Relaxed structures from a DFT study of one Ne atom on free-standing monolayer 1H-WS2 with one S vacancy in the upper face

They can include metastable forms, forms that only their symmetry keeps from distorting, and reference structures, such as a clean host or a free molecule. Many lattices were held, and may come from another functional. Learned potentials proposed many of the starting structures, and made any amorphous part.

A sheet (1 Ne, 53 S and 27 W atoms), relaxed in r2SCAN+rVV10:
81
Lattice="14.2861 8.2481 0 -14.2861 8.2481 0 0 0 17" pbc="T T F"
S 0 0 4.527
S -1.599 2.73 4.627
S 1.599 2.73 4.627
S -11.122 8.268 4.627
S 11.122 8.268 4.626
S -1.564 13.746 4.627
S 1.565 13.746 4.627
S -4.765 2.751 4.675
S 4.765 2.751 4.676
S -9.523 5.498 4.665
S -6.349 5.5 4.685
S -3.177 5.493 4.679
S 0 5.5 4.665
S 3.177 5.493 4.679
S 6.349 5.5 4.684
S 9.523 5.498 4.665
S -4.762 8.248 4.69
S -1.589 8.248 4.684
S 1.589 8.248 4.684
S 4.762 8.248 4.69
S -7.94 8.252 4.68
S 7.94 8.252 4.679
S -6.348 10.996 4.685
S -3.169 10.998 4.679
S 0 10.995 4.675
S 3.169 10.998 4.68
S 6.348 10.996 4.685
W -1.516 0.875 6.138
W 1.517 0.875 6.138
W 0 14.746 6.138
W -3.164 3.646 6.226
W 0 3.629 6.191
W 3.164 3.645 6.227
W -6.348 3.665 6.242
W 6.348 3.665 6.242
W -11.142 6.433 6.191
W -7.947 6.419 6.236
W -4.76 6.41 6.246
W -1.586 6.405 6.236
W 1.586 6.404 6.236
W 4.76 6.41 6.246
W 7.947 6.419 6.236
W 11.142 6.433 6.19
W -9.547 9.166 6.227
W -6.354 9.165 6.246
W -3.172 9.169 6.246
W 0 9.166 6.241
W 3.172 9.169 6.246
W 6.355 9.165 6.246
W 9.547 9.166 6.226
W -4.754 11.921 6.236
W -1.575 11.933 6.226
W 1.575 11.933 6.227
W 4.754 11.92 6.236
S -1.537 2.663 7.744
S 1.538 2.663 7.745
S -11.211 8.248 7.745
S 11.211 8.248 7.744
S -1.538 13.833 7.744
S 1.538 13.833 7.744
S -4.747 2.741 7.794
S 4.748 2.741 7.794
S -9.561 5.52 7.778
S -6.357 5.5 7.801
S -3.163 5.476 7.796
S 0 5.455 7.776
S 3.163 5.476 7.796
S 6.357 5.5 7.8
S 9.562 5.52 7.777
S -7.962 8.25 7.797
S -4.762 8.248 7.805
S -1.584 8.241 7.8
S 1.584 8.241 7.8
S 4.762 8.248 7.805
S 7.962 8.25 7.796
S -6.344 11.004 7.801
S -3.16 11.019 7.796
S 0 11.014 7.794
S 3.161 11.018 7.796
S 6.345 11.004 7.801
Ne 0.049 1.739 12.473

A sheet (1 Ne, 53 S and 27 W atoms), relaxed in r2SCAN+rVV10:
81
Lattice="14.2861 8.2481 0 -14.2861 8.2481 0 0 0 17" pbc="T T F"
S 0 0.002 5.882
S -1.6 2.732 5.983
S 1.6 2.732 5.983
S -4.764 2.753 6.034
S 4.765 2.752 6.034
S -9.522 5.5 6.023
S -6.348 5.502 6.044
S -3.177 5.496 6.038
S 0 5.502 6.024
S 3.177 5.496 6.038
S 6.349 5.502 6.044
S 9.523 5.499 6.023
S -4.762 8.25 6.05
S -1.589 8.249 6.044
S 1.589 8.249 6.044
S 4.762 8.25 6.05
S -11.121 8.269 5.983
S -7.939 8.254 6.038
S 7.94 8.254 6.038
S 11.121 8.269 5.983
S -6.348 10.998 6.044
S -3.169 10.999 6.038
S 0 10.996 6.034
S 3.17 10.999 6.038
S 6.349 10.998 6.044
S -1.565 13.747 5.983
S 1.565 13.747 5.983
W -1.517 0.877 7.492
W 1.517 0.877 7.492
W 0 3.631 7.548
W -11.142 6.435 7.547
W 11.143 6.435 7.547
W 0 14.747 7.493
W -3.164 3.647 7.584
W 3.164 3.647 7.584
W -6.347 3.666 7.6
W 6.348 3.666 7.6
W -7.946 6.421 7.595
W -4.759 6.412 7.605
W -1.585 6.406 7.595
W 1.586 6.406 7.595
W 4.76 6.412 7.605
W 7.947 6.421 7.595
W -9.546 9.167 7.584
W -6.355 9.167 7.605
W -3.171 9.171 7.605
W 0 9.168 7.601
W 3.172 9.171 7.605
W 6.355 9.167 7.605
W 9.547 9.167 7.584
W -4.754 11.922 7.595
W -1.575 11.934 7.585
W 1.576 11.934 7.585
W 4.754 11.922 7.595
S -1.537 2.662 9.101
S 1.538 2.662 9.101
S -9.562 5.522 9.135
S 0 5.455 9.135
S 9.563 5.522 9.135
S 11.213 8.25 9.101
S -11.213 8.25 9.101
S -1.536 13.836 9.101
S 1.537 13.836 9.101
S -4.747 2.742 9.152
S 4.747 2.742 9.152
S -6.357 5.501 9.159
S -3.163 5.477 9.155
S 3.163 5.477 9.155
S 6.358 5.501 9.159
S -4.762 8.25 9.164
S -1.584 8.242 9.159
S 1.584 8.242 9.159
S 4.762 8.25 9.164
S -7.963 8.251 9.155
S 7.963 8.251 9.155
S -6.344 11.006 9.159
S -3.16 11.021 9.155
S 0.001 11.017 9.152
S 3.161 11.021 9.155
S 6.345 11.006 9.159
Ne -0.01 0.136 11.118

A sheet (1 Ne, 53 S and 27 W atoms), relaxed in r2SCAN+rVV10:
81
Lattice="14.2861 8.2481 0 -14.2861 8.2481 0 0 0 17" pbc="T T F"
Ne -0.111 2.3 5.41
S -0.001 0 8.309
S -1.602 2.731 8.412
S 1.599 2.731 8.411
S -9.523 5.498 8.449
S -0.001 5.5 8.449
S 9.522 5.498 8.449
S -11.122 8.268 8.41
S 11.121 8.268 8.41
S -1.566 13.746 8.41
S 1.564 13.746 8.41
S -4.765 2.751 8.46
S 4.764 2.751 8.46
S -6.349 5.5 8.469
S -3.178 5.494 8.465
S 3.176 5.494 8.464
S 6.348 5.5 8.469
S -4.763 8.248 8.475
S -1.59 8.248 8.469
S 1.588 8.248 8.469
S 4.761 8.248 8.475
S -7.94 8.252 8.464
S 7.939 8.252 8.464
S -6.349 10.996 8.469
S -3.17 10.998 8.464
S -0.001 10.994 8.459
S 3.169 10.998 8.464
S 6.348 10.996 8.469
W -1.517 0.875 9.921
W 1.515 0.875 9.92
W -0.001 14.746 9.92
W -3.166 3.646 10.012
W -0.001 3.63 9.974
W 3.164 3.646 10.011
W -6.349 3.665 10.026
W 6.347 3.665 10.026
W -11.143 6.433 9.974
W -7.947 6.419 10.02
W -4.76 6.41 10.031
W -1.586 6.405 10.02
W 1.585 6.405 10.02
W 4.759 6.41 10.03
W 7.946 6.419 10.02
W 11.142 6.433 9.974
W -9.546 9.165 10.01
W -6.355 9.165 10.03
W -3.172 9.169 10.031
W -0.001 9.166 10.026
W 3.171 9.169 10.03
W 6.354 9.165 10.031
W 9.545 9.165 10.011
W -4.754 11.921 10.02
W -1.576 11.933 10.01
W 1.574 11.933 10.01
W 4.753 11.921 10.02
S -1.538 2.663 11.528
S 1.537 2.663 11.527
S -11.212 8.248 11.527
S 11.21 8.248 11.527
S -1.538 13.833 11.527
S 1.537 13.834 11.527
S -4.748 2.74 11.579
S 4.747 2.741 11.578
S -9.563 5.52 11.56
S -6.358 5.5 11.585
S -3.164 5.476 11.581
S -0.001 5.455 11.561
S 3.163 5.476 11.58
S 6.357 5.499 11.584
S 9.561 5.52 11.561
S -7.963 8.249 11.58
S -4.763 8.248 11.59
S -1.585 8.241 11.585
S 1.584 8.241 11.584
S 4.761 8.248 11.589
S 7.962 8.249 11.581
S -6.345 11.004 11.584
S -3.161 11.019 11.58
S 0 11.015 11.577
S 3.16 11.019 11.58
S 6.344 11.004 11.585
